Relaxed structures from a DFT study of the aqueous cleavage of the Si-N bond of Si(CH3)(OH)2-NHSiH3 (a cluster model of SiCN) by F⁻; 3 further explicit waters

They can include metastable forms and fragments. Learned potentials proposed many of the starting structures.

The reactants' complex (1 C, 1 F, 15 H, 1 N, 5 O and 2 Si atoms, charge -1, singlet), relaxed in B3LYP-D4 in a continuum of water:
25
pbc="F F F"
C -2.221 -1.31 1.795
Si -0.953 -0.62 0.639
O -0.822 -1.653 -0.625
O 0.443 -0.428 1.497
N -1.356 0.972 0.041
Si -1.197 2.455 0.938
F 0.838 -1.282 -2.531
O 0.802 1.286 -1.998
O 3.057 -1.8 -1.311
O 2.546 0.548 0.08
H -3.192 -1.418 1.285
H -1.92 -2.3 2.173
H -2.363 -0.64 2.658
H -0.172 -1.492 -1.377
H 1.233 -0.054 1.023
H 2.851 -0.295 -0.332
H 0.234 2.817 1.085
H -1.899 3.524 0.188
H -1.778 2.374 2.306
H 0.034 1.284 -1.387
H 0.841 0.341 -2.306
H 2.198 -1.663 -1.809
H 2.914 -2.592 -0.773
H 2.023 0.968 -0.642
H -2.14 0.979 -0.617

The products' complex (1 C, 1 F, 15 H, 1 N, 5 O and 2 Si atoms, charge -1, singlet), relaxed in B3LYP-D4 in a continuum of water:
25
pbc="F F F"
C 2.593 -0.193 -1.936
Si 1.422 -0.713 -0.599
O -0.115 -0.772 -1.012
O 1.722 0.21 0.733
N -0.305 0.164 2.627
Si -0.929 1.762 2.914
F 1.895 -2.239 -0.174
O -0.848 -1.851 -3.321
O -1.356 1.547 -1.446
O -1.96 -1.551 0.715
H 3.638 -0.209 -1.585
H 2.361 0.83 -2.274
H 2.512 -0.865 -2.805
H -0.553 -1.437 -2.456
H -1.379 1.991 -0.586
H -0.937 -0.471 2.12
H -1.311 2.336 1.601
H -2.121 1.816 3.805
H 0.146 2.576 3.531
H 1.016 0.213 1.443
H 0.063 -0.326 3.445
H -0.876 0.687 -1.27
H -0.644 -1.184 -3.992
H -1.272 -1.263 0.043
H -2.76 -1.059 0.479

An intermediate (1 C, 1 F, 15 H, 1 N, 5 O and 2 Si atoms, charge -1, singlet), relaxed in B3LYP-D4 in a continuum of water:
25
pbc="F F F"
C 2.304 0.235 1.724
Si 0.912 -0.141 0.515
O -0.428 0.024 1.675
O 0.541 -1.794 0.287
N 0.177 1.109 -0.489
Si 1.04 2.005 -1.691
F 2.122 -0.307 -0.822
O -1.606 -0.435 -2.268
O -3.021 -0.238 1.12
O -2.07 -2.462 -0.308
H 2.682 1.255 1.539
H 3.155 -0.451 1.581
H 1.99 0.185 2.778
H -0.303 -0.509 2.473
H 1.125 -2.206 -0.367
H -0.583 1.62 -0.043
H 1.21 1.27 -2.969
H 0.218 3.212 -1.994
H 2.378 2.492 -1.261
H -1.847 -1.209 -1.715
H -1.007 0.08 -1.68
H -2.051 -0.082 1.312
H -3.254 0.427 0.455
H -1.128 -2.298 -0.059
H -2.557 -1.782 0.208

An intermediate (1 C, 1 F, 15 H, 1 N, 5 O and 2 Si atoms, charge -1, singlet), relaxed in B3LYP-D4 in a continuum of water:
25
pbc="F F F"
C -2.005 0.598 1.338
Si -1.428 -0.664 0.078
O -1.221 -0.197 -1.489
O -0.931 -2.202 0.57
N 0.574 -0.205 0.497
Si 1.214 -0.773 2.057
F -3.027 -1.241 -0.229
O 0.874 1.059 -2.382
O 0.911 2.694 -0.376
O 2.274 -1.064 -1.897
H -2.891 1.123 0.947
H -2.315 0.089 2.266
H -1.251 1.354 1.605
H -0.396 0.294 -1.822
H -1.654 -2.846 0.565
H 1.143 -0.616 -0.262
H 0.142 -0.775 3.072
H 2.29 0.149 2.5
H 1.776 -2.127 1.875
H 0.688 0.815 0.387
H 0.759 1.387 -3.284
H 0.885 2.129 -1.224
H 0.023 3.069 -0.294
H 1.754 -0.239 -2.191
H 1.815 -1.811 -2.307

A reactant or product on its own (1 C, 9 H, 1 N, 2 O and 2 Si atoms, singlet), relaxed in B3LYP-D4 in a continuum of water:
15
pbc="F F F"
C -0.008 -0.549 2.143
Si 0.574 -0.243 0.418
O 1.085 1.316 0.178
O 1.817 -1.319 0.195
N -0.629 -0.401 -0.797
Si -1.19 0.758 -1.954
H 0.818 -0.447 2.865
H -0.801 0.164 2.418
H -0.417 -1.569 2.237
H 1.729 1.692 0.794
H 2.208 -1.37 -0.691
H -1.064 -1.321 -0.87
H -2.268 0.112 -2.743
H -0.12 1.199 -2.888
H -1.734 1.979 -1.305
